Relaxed structures from a DFT study of interstitial Al at the Si core of the basal 90° Shockley partial in SiC (P63mc)

They can include metastable forms and reference structures, such as a clean host or a free molecule. Learned potentials proposed many of the starting structures, and made any amorphous part.

The defect in the dipole's cell (AlC448Si448, net moment 1 μB), relaxed in r2SCAN:
897
Lattice="19.5527 -20.1928 -1.5565 17.7566 20.1928 1.5522 0 0 12.3107" pbc="T T T"
Si 8.974 -2.386 -0.183
C 8.89 -5.504 -0.062
C 17.591 -17.964 -0.018
Si 19.382 -17.341 -0.011
C 19.462 -15.448 -0.012
Si 15.947 -14.792 -0.014
Si 21.25 -14.823 -0.012
C 15.973 -12.903 -0.013
C 21.287 -12.921 -0.013
Si 14.209 -12.272 -0.014
Si 19.516 -12.287 -0.012
Si 24.856 -12.31 -0.02
C 14.205 -10.4 -0.013
C 19.521 -10.396 -0.01
C 24.866 -10.399 -0.014
Si 12.43 -9.787 -0.015
Si 17.743 -9.764 -0.011
Si 23.084 -9.757 -0.011
Si 28.435 -9.763 -0.017
C 12.41 -7.915 -0.019
C 17.717 -7.873 -0.008
C 23.073 -7.847 -0.006
C 28.445 -7.837 -0.012
Si 8.883 -7.353 -0.035
Si 14.169 -7.281 -0.011
Si 19.485 -7.242 -0.006
Si 24.856 -7.202 -0.006
Si 30.238 -7.209 -0.018
C 14.126 -5.405 -0.006
C 19.426 -5.353 -0.001
C 24.822 -5.293 0.002
C 30.265 -5.291 -0.022
Si 10.643 -4.886 -0.017
Si 5.412 -4.812 -0.021
Si 15.869 -4.747 -0.002
Si 21.19 -4.71 0
Si 32.088 -4.692 -0.013
Si 26.615 -4.631 0.028
C 10.652 -3.055 -0.006
C 5.496 -2.927 -0.018
C 15.767 -2.856 0.008
C 21.06 -2.816 0.007
C 32.175 -2.787 -0.019
Si 13.983 -2.253 0.008
Si 3.797 -2.238 0.01
Si 19.246 -2.199 0.008
Si 24.622 -2.121 0.035
Si 30.386 -2.118 -0.033
C 13.779 -0.365 0.033
C 19.023 -0.313 0.016
C 24.196 -0.255 0.016
C 36.014 -0.302 -0.009
Si 17.221 0.311 0.022
C 26.552 -2.705 0.098
C 4.064 -0.346 0.07
Si 5.938 0.243 0.123
Si 11.987 0.23 0.074
Si 27.113 0.549 0.475
Si 9.405 0.205 1.204
C 8.074 -3.028 1.364
C 8.968 2.096 1.415
C 20.246 -17.979 1.529
C 22.127 -15.465 1.528
C 16.815 -15.429 1.523
Si 23.926 -14.85 1.521
Si 18.593 -14.806 1.525
C 13.328 -12.878 1.525
C 18.627 -12.911 1.526
C 23.957 -12.939 1.521
Si 16.861 -12.278 1.525
Si 22.182 -12.295 1.525
C 11.55 -10.406 1.525
C 16.86 -10.396 1.526
C 22.191 -10.396 1.528
C 27.541 -10.412 1.522
Si 9.773 -9.804 1.524
Si 15.085 -9.773 1.526
Si 20.409 -9.762 1.529
Si 25.761 -9.757 1.526
C 9.764 -7.941 1.512
C 15.06 -7.892 1.527
C 20.387 -7.863 1.532
C 25.762 -7.836 1.531
Si 11.528 -7.323 1.527
Si 16.821 -7.256 1.531
Si 22.163 -7.228 1.533
Si 27.552 -7.196 1.531
C 6.258 -5.456 1.516
C 11.507 -5.463 1.531
C 16.765 -5.371 1.536
C 22.109 -5.334 1.538
C 27.559 -5.28 1.539
Si 8.03 -4.877 1.458
Si 13.239 -4.786 1.533
Si 18.518 -4.727 1.539
Si 23.882 -4.681 1.539
Si 29.389 -4.664 1.531
C 2.898 -2.872 1.54
C 13.164 -2.895 1.546
C 18.397 -2.834 1.547
C 23.75 -2.787 1.549
C 29.46 -2.764 1.531
Si 6.376 -2.358 1.527
Si 11.394 -2.31 1.529
Si 21.914 -2.178 1.547
Si 33.123 -2.175 1.526
C 1.359 -0.317 1.545
C 33.362 -0.279 1.507
Si 35.172 0.337 1.526
Si 29.959 0.4 1.508
Si 25.021 0.545 1.482
C 3.362 2.194 1.549
C 30.097 2.291 1.543
Si 5.188 2.797 1.544
Si 10.752 2.758 1.518
Si 31.874 2.898 1.535
C 5.253 4.697 1.535
C 10.689 4.66 1.533
C 16.065 4.713 1.548
C 31.927 4.783 1.538
Si 7.06 5.309 1.509
Si 12.469 5.316 1.542
Si 17.835 5.356 1.549
Si 28.426 5.466 1.541
C 7.08 7.229 1.527
C 12.445 7.226 1.543
C 17.798 7.251 1.547
C 23.115 7.288 1.548
C 28.426 7.328 1.539
Si 10.656 7.854 1.539
Si 16.013 7.871 1.546
Si 21.338 7.89 1.547
Si 26.65 7.925 1.545
C 10.66 9.77 1.542
C 16.008 9.765 1.545
C 21.328 9.767 1.544
C 26.644 9.782 1.537
Si 14.231 10.402 1.545
Si 19.558 10.397 1.545
Si 24.866 10.386 1.54
C 14.255 12.309 1.547
C 19.574 12.287 1.545
C 24.866 12.252 1.536
Si 16.044 12.93 1.547
Si 21.349 12.899 1.543
C 16.102 14.824 1.549
C 21.393 14.78 1.543
Si 17.898 15.45 1.549
Si 16.599 -2.216 1.55
Si 27.656 -2.123 1.582
C 11.153 -0.42 1.595
C 16.378 -0.33 1.571
C 21.648 -0.294 1.554
Si 3.162 0.303 1.565
Si 14.561 0.286 1.591
Si 19.863 0.328 1.556
C 14.377 2.179 1.556
C 19.711 2.222 1.552
C 24.892 2.407 1.564
Si 16.147 2.823 1.553
Si 21.453 2.869 1.552
Si 26.644 3.021 1.585
C 21.389 4.753 1.551
C 26.658 4.866 1.566
Si 23.137 5.412 1.553
C 18.014 17.347 1.556
Si 16.266 17.994 1.551
C 28.209 -0.262 1.685
C 6.749 -0.523 1.759
C 8.279 -0.527 2.473
Si 8.809 -2.357 2.908
Si 8.882 -7.339 3.046
C 8.878 -5.479 3.021
C 26.559 -2.705 3.031
C 24.322 -0.238 3.04
C 30.784 -0.231 3.04
Si 7.944 2.72 2.973
C 7.957 4.642 3.027
C 17.596 -17.96 3.059
Si 19.383 -17.338 3.065
C 19.462 -15.445 3.064
Si 15.962 -14.774 3.063
Si 21.249 -14.821 3.065
C 15.982 -12.892 3.065
C 21.286 -12.92 3.064
Si 14.214 -12.27 3.065
Si 19.516 -12.286 3.065
Si 24.857 -12.312 3.058
C 14.208 -10.4 3.065
C 19.52 -10.396 3.067
C 24.867 -10.402 3.064
Si 12.433 -9.792 3.064
Si 17.742 -9.765 3.067
Si 23.084 -9.759 3.067
Si 28.436 -9.765 3.063
C 12.416 -7.925 3.06
C 17.716 -7.874 3.07
C 23.073 -7.848 3.071
C 28.447 -7.841 3.069
Si 14.171 -7.282 3.065
Si 19.484 -7.243 3.071
Si 24.856 -7.204 3.071
Si 30.238 -7.209 3.074
C 14.129 -5.406 3.067
C 19.425 -5.354 3.076
C 24.824 -5.295 3.072
C 30.268 -5.292 3.082
Si 5.412 -4.818 3.066
Si 10.617 -4.831 3.051
Si 15.868 -4.746 3.076
Si 21.188 -4.711 3.077
Si 32.092 -4.695 3.073
Si 26.617 -4.634 3.059
C 5.501 -2.941 3.074
C 10.575 -2.936 3.059
C 15.762 -2.853 3.086
C 21.059 -2.818 3.083
C 32.187 -2.793 3.077
Si 3.792 -2.248 3.08
Si 13.974 -2.247 3.091
Si 19.248 -2.2 3.086
Si 24.651 -2.124 3.053
Si 30.407 -2.115 3.079
C 13.691 -0.365 3.147
C 3.979 -0.35 3.109
C 19.032 -0.315 3.094
C 36.031 -0.302 3.063
Si 5.771 0.241 3.146
Si 0.524 0.322 3.087
Si 17.235 0.312 3.099
Si 22.508 0.356 3.07
Si 32.568 0.367 3.061
C 6.073 2.131 3.067
C 11.66 2.12 3.09
C 17.063 2.205 3.091
C 22.338 2.249 3.093
C 32.724 2.261 3.069
C 27.533 2.389 3.11
Si 2.498 2.832 3.091
Si 13.449 2.784 3.095
Si 18.817 2.844 3.09
Si 24.049 2.946 3.107
Si 34.501 2.873 3.072
Si 29.296 3.004 3.074
C 13.376 4.682 3.084
C 18.737 4.731 3.088
C 24.022 4.813 3.103
C 29.303 4.855 3.074
Si 9.76 5.279 3.067
Si 15.155 5.336 3.087
Si 20.496 5.375 3.09
Si 31.077 5.442 3.077
Si 25.772 5.465 3.098
C 9.76 7.207 3.076
C 15.122 7.239 3.085
C 20.462 7.263 3.087
C 25.766 7.324 3.086
Si 7.98 7.862 3.07
Si 13.334 7.861 3.084
Si 18.682 7.879 3.086
Si 23.989 7.909 3.087
Si 29.313 7.926 3.078
C 13.334 9.766 3.084
C 18.673 9.765 3.084
C 23.982 9.773 3.081
Si 11.555 10.418 3.081
Si 16.9 10.399 3.084
Si 22.21 10.393 3.082
C 11.573 12.341 3.084
C 16.923 12.297 3.084
C 22.218 12.271 3.081
Si 18.703 12.918 3.084
Si 23.991 12.869 3.074
Si 13.37 12.951 3.084
C 18.76 14.807 3.086
C 13.418 14.852 3.085
Si 20.544 15.427 3.085
Si 15.228 15.467 3.087
C 15.337 17.367 3.088
Si 18.923 17.979 3.093
Si 11.816 0.22 3.191
Si 27.782 0.564 3.267
Si 8.341 0.214 4.295
C 8.059 -3.007 4.498
C 8.797 2.082 4.504
C 20.243 -17.977 4.605
C 22.126 -15.463 4.603
C 16.819 -15.426 4.602
Si 18.596 -14.805 4.605
Si 23.925 -14.849 4.597
C 13.33 -12.876 4.604
C 18.629 -12.91 4.605
C 23.956 -12.938 4.597
Si 16.863 -12.277 4.605
Si 22.181 -12.296 4.602
C 11.55 -10.408 4.603
C 16.861 -10.395 4.607
C 22.19 -10.397 4.605
C 27.54 -10.411 4.6
Si 9.774 -9.807 4.598
Si 15.086 -9.771 4.605
Si 20.409 -9.762 4.607
Si 25.761 -9.757 4.603
C 9.765 -7.944 4.585
C 15.06 -7.889 4.605
C 20.388 -7.862 4.609
C 25.76 -7.836 4.608
Si 11.527 -7.321 4.59
Si 16.821 -7.255 4.609
Si 22.164 -7.227 4.61
Si 27.548 -7.189 4.604
C 6.259 -5.463 4.598
C 11.505 -5.458 4.584
C 16.765 -5.371 4.614
C 22.113 -5.331 4.613
C 27.539 -5.268 4.603
Si 8.021 -4.868 4.558
Si 13.245 -4.797 4.607
Si 18.519 -4.727 4.617
Si 23.889 -4.676 4.61
Si 29.343 -4.61 4.609
C 2.9 -2.866 4.621
C 13.178 -2.918 4.618
C 18.4 -2.835 4.624
C 23.773 -2.771 4.603
C 29.341 -2.628 4.608
Si 11.413 -2.363 4.63
Si 6.38 -2.299 4.61
Si 16.602 -2.217 4.626
Si 21.931 -2.18 4.613
Si 33.156 -2.174 4.602
Si 27.351 -2.1 4.62
C 1.372 -0.317 4.639
C 16.394 -0.331 4.635
C 21.683 -0.296 4.614
C 26.798 -0.255 4.553
C 33.422 -0.281 4.578
Si 14.587 0.287 4.647
Si 19.88 0.327 4.625
Si 35.198 0.338 4.6
Si 25.079 0.406 4.601
Si 30.02 0.562 4.563
C 3.376 2.189 4.633
C 14.393 2.181 4.629
C 19.714 2.22 4.63
C 24.955 2.301 4.626
C 30.166 2.415 4.604
Si 10.682 2.686 4.602
Si 5.208 2.783 4.628
Si 16.155 2.826 4.629
Si 21.455 2.865 4.631
Si 31.919 2.949 4.609
Si 26.659 3.012 4.632
C 10.655 4.62 4.613
C 5.261 4.688 4.615
C 16.069 4.715 4.625
C 21.391 4.751 4.63
C 31.953 4.82 4.614
C 26.661 4.857 4.627
Si 7.067 5.295 4.589
Si 12.452 5.296 4.62
Si 17.837 5.357 4.626
Si 23.138 5.417 4.635
Si 28.43 5.464 4.619
C 7.083 7.221 4.605
C 12.437 7.215 4.62
C 17.799 7.252 4.625
C 23.114 7.291 4.628
C 28.428 7.326 4.617
Si 10.654 7.854 4.616
Si 16.014 7.871 4.623
Si 21.338 7.891 4.626
Si 26.651 7.918 4.625
C 10.66 9.769 4.618
C 16.009 9.765 4.622
C 21.328 9.767 4.622
C 26.643 9.777 4.616
Si 14.232 10.404 4.621
Si 19.557 10.397 4.623
Si 24.868 10.386 4.618
C 14.256 12.31 4.622
C 19.573 12.286 4.623
C 24.867 12.255 4.613
Si 16.044 12.93 4.623
Si 21.348 12.898 4.621
C 16.104 14.824 4.623
C 21.392 14.778 4.622
Si 17.899 15.45 4.625
C 18.019 17.348 4.629
Si 16.271 17.994 4.625
C 6.597 -0.403 4.688
Si 3.189 0.298 4.666
C 11.022 -0.534 4.84
C 9.482 -0.554 5.516
Si 27.828 0.604 5.775
Si 8.974 -2.386 5.973
C 17.597 -17.962 6.139
Si 19.384 -17.34 6.145
C 19.464 -15.447 6.144
Si 15.952 -14.788 6.14
Si 21.251 -14.823 6.144
C 15.976 -12.899 6.143
C 21.287 -12.921 6.143
Si 14.213 -12.267 6.143
Si 19.517 -12.286 6.144
Si 24.856 -12.31 6.137
C 14.206 -10.396 6.143
C 19.521 -10.395 6.145
C 24.866 -10.399 6.142
Si 12.43 -9.788 6.141
Si 17.743 -9.764 6.145
Si 23.081 -9.76 6.145
Si 28.434 -9.76 6.14
C 12.41 -7.915 6.137
C 17.717 -7.872 6.147
C 23.067 -7.855 6.149
C 28.443 -7.831 6.145
Si 8.883 -7.353 6.121
Si 14.169 -7.281 6.145
Si 19.486 -7.242 6.149
Si 24.848 -7.212 6.148
Si 30.24 -7.211 6.134
C 8.889 -5.504 6.094
C 14.126 -5.405 6.15
C 30.274 -5.303 6.124
Si 10.643 -4.886 6.138
Si 5.411 -4.813 6.135
Si 32.096 -4.688 6.138
Si 26.587 -4.649 6.134
C 10.652 -3.056 6.149
C 5.495 -2.927 6.137
C 26.463 -2.776 6.089
C 32.208 -2.79 6.121
Si 30.419 -2.096 6.137
C 24.289 -0.26 6.145
C 36.029 -0.302 6.147
C 30.857 -0.213 6.056
Si 32.606 0.374 6.106
C 11.687 2.122 6.145
C 32.734 2.268 6.144
C 27.544 2.394 6.136
Si 7.955 2.724 6.092
Si 29.3 3.006 6.147
C 7.96 4.645 6.127
Si 9.761 5.284 6.146
Si 7.98 7.863 6.147
C 19.428 -5.353 6.154
C 24.806 -5.315 6.152
Si 15.87 -4.748 6.154
Si 21.193 -4.71 6.154
C 15.767 -2.857 6.164
C 21.072 -2.814 6.157
Si 13.983 -2.253 6.164
Si 3.796 -2.238 6.166
Si 19.255 -2.201 6.161
Si 24.646 -2.149 6.158
C 13.778 -0.366 6.189
C 4.062 -0.346 6.226
C 19.04 -0.315 6.168
Si 11.987 0.229 6.23
Si 0.514 0.323 6.166
Si 17.229 0.311 6.176
Si 22.499 0.349 6.156
C 6.104 2.141 6.184
C 17.062 2.204 6.171
C 22.349 2.244 6.165
Si 2.495 2.835 6.166
Si 13.462 2.795 6.158
Si 18.818 2.841 6.169
Si 24.072 2.924 6.162
Si 34.507 2.878 6.152
C 13.381 4.689 6.16
C 18.737 4.729 6.166
C 24.033 4.794 6.165
C 29.308 4.858 6.158
Si 15.158 5.339 6.161
Si 20.497 5.373 6.167
Si 25.788 5.434 6.179
Si 31.08 5.445 6.154
C 9.761 7.21 6.153
C 15.124 7.24 6.161
C 20.462 7.261 6.164
C 25.772 7.303 6.167
Si 13.335 7.86 6.158
Si 18.682 7.878 6.164
Si 23.995 7.901 6.165
Si 29.313 7.923 6.158
C 13.336 9.764 6.159
C 18.673 9.765 6.162
C 23.985 9.768 6.158
Si 11.558 10.412 6.158
Si 16.899 10.399 6.162
Si 22.212 10.389 6.16
C 11.58 12.326 6.159
C 16.922 12.297 6.162
C 22.219 12.268 6.159
Si 13.373 12.947 6.161
Si 18.702 12.918 6.162
Si 23.992 12.866 6.154
C 13.428 14.846 6.161
C 18.759 14.808 6.164
Si 20.544 15.43 6.164
Si 15.235 15.465 6.163
C 15.359 17.361 6.161
Si 18.923 17.98 6.173
Si 5.937 0.244 6.278
C 28.438 -0.391 7.082
Si 9.405 0.205 7.359
C 8.073 -3.028 7.52
Si 8.03 -4.877 7.614
Al 27.681 -2.355 7.594
Si 30.016 0.415 7.576
C 8.968 2.096 7.57
C 20.243 -17.979 7.687
C 22.126 -15.465 7.684
C 16.814 -15.43 7.679
Si 23.925 -14.85 7.677
Si 18.592 -14.807 7.681
C 13.331 -12.877 7.68
C 18.627 -12.911 7.682
C 23.956 -12.939 7.677
Si 16.862 -12.278 7.681
Si 22.181 -12.296 7.682
C 11.55 -10.41 7.68
C 16.861 -10.396 7.683
C 22.19 -10.397 7.684
C 27.541 -10.409 7.678
Si 9.773 -9.807 7.678
Si 15.086 -9.773 7.683
Si 20.408 -9.763 7.685
Si 25.762 -9.753 7.681
C 9.764 -7.943 7.667
C 15.061 -7.891 7.683
C 20.387 -7.863 7.688
C 25.762 -7.831 7.686
Si 11.528 -7.324 7.682
Si 16.822 -7.256 7.687
Si 22.163 -7.229 7.688
Si 27.549 -7.174 7.687
C 6.258 -5.457 7.672
C 11.507 -5.463 7.686
C 16.767 -5.371 7.692
C 22.109 -5.334 7.693
C 27.554 -5.24 7.69
Si 13.239 -4.786 7.688
Si 18.52 -4.727 7.694
Si 23.885 -4.684 7.692
Si 29.43 -4.667 7.688
C 2.897 -2.872 7.697
C 13.164 -2.896 7.702
C 18.403 -2.834 7.7
C 23.766 -2.785 7.698
C 29.603 -2.817 7.686
Si 6.375 -2.358 7.682
Si 11.394 -2.31 7.684
Si 16.602 -2.217 7.705
Si 21.93 -2.181 7.699
Si 33.136 -2.176 7.677
C 1.357 -0.316 7.705
C 16.381 -0.331 7.722
C 21.682 -0.295 7.704
C 33.401 -0.28 7.665
Si 3.161 0.303 7.723
Si 14.562 0.285 7.744
Si 19.881 0.326 7.706
Si 35.19 0.337 7.686
Si 24.974 0.48 7.695
C 3.361 2.195 7.706
C 14.377 2.178 7.71
C 19.719 2.22 7.706
C 24.927 2.341 7.712
C 30.098 2.313 7.683
Si 5.188 2.797 7.7
Si 10.752 2.758 7.673
Si 16.148 2.822 7.708
Si 21.463 2.863 7.707
Si 26.69 2.918 7.733
Si 31.88 2.907 7.684
C 5.253 4.698 7.691
C 10.688 4.66 7.688
C 16.065 4.713 7.703
C 21.394 4.748 7.706
C 26.678 4.801 7.716
C 31.935 4.791 7.69
Si 7.06 5.309 7.665
Si 12.469 5.317 7.698
Si 17.834 5.356 7.703
Si 23.146 5.4 7.708
Si 28.43 5.457 7.7
C 7.08 7.23 7.683
C 12.444 7.227 7.698
C 17.797 7.251 7.702
C 23.118 7.278 7.703
C 28.425 7.321 7.696
Si 10.655 7.855 7.694
Si 16.012 7.871 7.701
Si 21.341 7.886 7.702
Si 26.652 7.916 7.701
C 10.659 9.772 7.697
C 16.008 9.765 7.701
C 21.33 9.764 7.699
C 26.644 9.776 7.693
Si 14.23 10.403 7.7
Si 19.559 10.396 7.7
Si 24.868 10.383 7.696
C 24.866 12.25 7.691
C 14.255 12.309 7.701
C 19.574 12.286 7.7
Si 16.043 12.93 7.702
Si 21.349 12.898 7.698
C 16.103 14.823 7.703
C 21.393 14.78 7.699
Si 17.898 15.449 7.704
C 18.018 17.346 7.709
Si 16.271 17.994 7.704
C 11.152 -0.421 7.751
C 6.749 -0.523 7.914
Si 27.052 -0.129 8.139
C 8.279 -0.527 8.629
Si 8.809 -2.357 9.063
C 30.778 -0.238 9.147
Si 7.944 2.72 9.129
C 17.584 -17.962 9.216
Si 19.376 -17.34 9.222
C 19.459 -15.447 9.221
Si 15.958 -14.779 9.219
Si 21.247 -14.822 9.221
C 15.981 -12.895 9.221
C 21.285 -12.921 9.22
Si 14.212 -12.274 9.222
Si 19.514 -12.287 9.222
Si 24.858 -12.311 9.214
C 14.208 -10.402 9.222
C 19.52 -10.396 9.224
C 24.867 -10.4 9.22
Si 12.433 -9.793 9.219
Si 17.742 -9.766 9.223
Si 23.084 -9.758 9.223
Si 28.433 -9.758 9.218
C 12.417 -7.926 9.215
C 17.716 -7.874 9.226
C 23.072 -7.849 9.226
C 28.443 -7.829 9.226
Si 8.882 -7.34 9.201
Si 14.171 -7.282 9.22
Si 19.485 -7.242 9.228
Si 24.855 -7.202 9.225
Si 30.239 -7.212 9.235
C 8.878 -5.48 9.176
C 14.129 -5.406 9.223
C 19.427 -5.353 9.232
C 24.818 -5.296 9.23
Si 5.412 -4.818 9.221
Si 10.617 -4.831 9.207
Si 15.869 -4.746 9.231
Si 21.192 -4.71 9.233
Si 32.095 -4.693 9.231
Si 26.603 -4.616 9.243
C 5.501 -2.941 9.229
C 10.574 -2.936 9.214
C 15.763 -2.853 9.24
C 21.069 -2.816 9.239
C 32.206 -2.793 9.242
Si 3.791 -2.248 9.236
Si 13.974 -2.247 9.246
Si 19.253 -2.2 9.24
Si 24.641 -2.14 9.239
Si 30.421 -2.126 9.212
C 19.033 -0.315 9.24
C 36.024 -0.302 9.233
Si 0.52 0.321 9.25
Si 17.235 0.311 9.249
Si 32.561 0.363 9.191
C 6.073 2.131 9.223
C 11.66 2.121 9.244
C 17.063 2.205 9.244
C 32.718 2.259 9.222
Si 2.497 2.831 9.248
Si 13.449 2.784 9.249
Si 18.817 2.844 9.243
Si 34.497 2.872 9.226
Si 29.306 3.007 9.24
C 7.957 4.642 9.183
C 13.376 4.682 9.239
C 18.738 4.731 9.241
C 29.312 4.857 9.232
Si 9.76 5.28 9.222
Si 15.155 5.336 9.242
Si 20.497 5.374 9.242
Si 25.787 5.43 9.249
Si 31.081 5.444 9.231
C 9.76 7.209 9.232
C 15.122 7.239 9.24
C 20.462 7.262 9.24
C 25.772 7.3 9.238
Si 7.98 7.864 9.225
Si 13.333 7.861 9.239
Si 18.682 7.879 9.24
Si 23.995 7.9 9.239
Si 29.313 7.921 9.235
C 13.334 9.767 9.239
C 18.673 9.765 9.239
C 23.985 9.767 9.235
Si 11.555 10.419 9.237
Si 16.899 10.4 9.239
Si 22.212 10.389 9.237
C 11.572 12.341 9.24
C 16.922 12.297 9.24
C 22.219 12.269 9.236
Si 18.702 12.918 9.24
Si 23.991 12.868 9.229
Si 13.369 12.952 9.24
C 18.759 14.807 9.242
C 13.418 14.852 9.241
Si 20.543 15.427 9.24
Si 15.229 15.467 9.242
C 15.347 17.365 9.243
Si 18.921 17.979 9.249
C 30.273 -5.307 9.25
C 26.498 -2.7 9.294
C 13.692 -0.365 9.301
C 3.979 -0.35 9.265
C 24.28 -0.255 9.263
Si 5.771 0.241 9.302
Si 11.816 0.22 9.346
Si 22.486 0.351 9.26
C 22.344 2.245 9.251
C 27.555 2.414 9.345
Si 24.069 2.918 9.264
C 24.032 4.79 9.253
Si 27.852 0.656 9.995
Si 8.342 0.214 10.45
C 9.765 -7.945 10.739
Si 11.527 -7.321 10.745
C 11.505 -5.458 10.739
Si 8.022 -4.868 10.712
C 8.06 -3.007 10.653
C 33.365 -0.279 10.75
Si 30.018 0.535 10.657
C 8.798 2.082 10.66
Si 7.067 5.295 10.744
C 20.239 -17.978 10.76
C 22.125 -15.464 10.758
C 16.812 -15.432 10.758
Si 18.591 -14.808 10.761
Si 23.924 -14.849 10.752
C 13.324 -12.888 10.759
C 18.626 -12.912 10.761
C 23.956 -12.938 10.752
Si 16.86 -12.279 10.761
Si 22.181 -12.295 10.758
C 11.55 -10.408 10.757
C 16.86 -10.396 10.762
C 22.191 -10.396 10.761
C 27.54 -10.41 10.754
Si 9.773 -9.807 10.752
Si 15.085 -9.772 10.76
Si 20.409 -9.762 10.762
Si 25.761 -9.754 10.759
C 15.06 -7.89 10.761
C 20.388 -7.862 10.766
C 25.76 -7.832 10.764
Si 16.821 -7.255 10.764
Si 22.165 -7.226 10.766
Si 27.546 -7.182 10.766
C 6.259 -5.463 10.753
C 16.766 -5.371 10.769
C 22.114 -5.33 10.772
C 27.535 -5.252 10.779
Si 13.245 -4.797 10.762
Si 18.519 -4.727 10.772
Si 23.89 -4.674 10.774
Si 29.339 -4.608 10.763
C 2.899 -2.866 10.777
C 13.178 -2.917 10.773
C 18.4 -2.834 10.777
C 23.77 -2.774 10.789
C 29.337 -2.627 10.76
Si 11.413 -2.363 10.784
Si 6.38 -2.299 10.765
Si 16.602 -2.216 10.779
Si 21.922 -2.178 10.783
Si 33.143 -2.176 10.762
Si 27.346 -2.068 10.838
C 6.598 -0.403 10.843
C 1.371 -0.317 10.797
C 16.394 -0.33 10.787
C 21.64 -0.297 10.781
Si 3.188 0.298 10.823
Si 14.587 0.288 10.801
Si 19.858 0.327 10.782
Si 35.169 0.339 10.765
Si 25.055 0.392 10.827
C 3.376 2.189 10.79
C 14.393 2.181 10.783
C 19.708 2.221 10.783
C 24.948 2.294 10.804
C 30.16 2.39 10.773
Si 10.683 2.686 10.757
Si 5.208 2.783 10.783
Si 16.155 2.826 10.782
Si 21.45 2.868 10.784
Si 31.909 2.942 10.767
Si 26.653 3.005 10.845
C 10.655 4.62 10.768
C 5.261 4.687 10.771
C 16.069 4.715 10.78
C 21.389 4.752 10.781
C 31.948 4.813 10.77
C 26.656 4.853 10.809
Si 12.452 5.297 10.775
Si 17.837 5.358 10.78
Si 23.138 5.415 10.781
Si 28.428 5.451 10.78
C 7.082 7.222 10.76
C 12.436 7.216 10.775
C 17.799 7.252 10.779
C 23.115 7.289 10.778
C 28.428 7.317 10.776
Si 10.653 7.856 10.771
Si 16.013 7.871 10.778
Si 21.338 7.89 10.778
Si 26.651 7.913 10.776
C 10.659 9.773 10.774
C 16.009 9.765 10.778
C 21.328 9.766 10.777
C 26.644 9.773 10.769
Si 14.231 10.405 10.777
Si 19.557 10.397 10.778
Si 24.869 10.385 10.772
C 14.255 12.311 10.778
C 19.573 12.286 10.778
C 24.868 12.254 10.767
Si 16.043 12.931 10.779
Si 21.348 12.898 10.776
C 16.102 14.825 10.781
C 21.392 14.778 10.777
Si 17.898 15.451 10.781
C 18.016 17.348 10.788
Si 16.267 17.994 10.784
C 11.022 -0.534 10.995
C 26.799 -0.241 11.153
C 9.482 -0.554 11.671
C 30.688 -0.224 12.239
Si 7.956 2.724 12.247
Si 0.507 0.323 12.321
Si 22.451 0.351 12.321
Si 32.525 0.371 12.278
C 6.104 2.14 12.339
C 11.687 2.122 12.3
C 17.058 2.205 12.326
C 22.33 2.249 12.321
C 32.714 2.259 12.305
Si 2.493 2.834 12.321
Si 13.462 2.796 12.313
Si 18.814 2.843 12.324
Si 24.046 2.944 12.322
Si 29.269 2.949 12.325
Si 34.495 2.87 12.309
C 7.961 4.645 12.282
C 13.381 4.689 12.315
C 18.736 4.73 12.321
C 24.02 4.811 12.317
C 29.293 4.821 12.318
Si 9.761 5.284 12.302
Si 15.158 5.339 12.317
Si 20.495 5.375 12.321
Si 31.068 5.427 12.31
Si 25.772 5.461 12.333
C 9.76 7.211 12.309
C 15.124 7.24 12.316
C 20.462 7.263 12.318
C 25.765 7.321 12.321
Si 7.98 7.864 12.302
Si 13.335 7.86 12.313
Si 18.682 7.879 12.318
Si 23.99 7.908 12.317
Si 29.312 7.923 12.312
C 13.336 9.764 12.314
C 18.673 9.765 12.317
C 23.982 9.773 12.312
Si 11.558 10.412 12.315
Si 16.899 10.4 12.317
Si 22.21 10.392 12.315
C 11.58 12.325 12.32
C 16.921 12.298 12.318
C 22.218 12.27 12.314
Si 13.373 12.948 12.319
Si 18.702 12.919 12.317
Si 23.992 12.866 12.308
C 13.426 14.847 12.322
C 18.759 14.809 12.319
Si 20.544 15.43 12.319
Si 15.232 15.466 12.321
C 15.35 17.366 12.326
Si 18.922 17.98 12.33
C 27.503 2.355 12.389
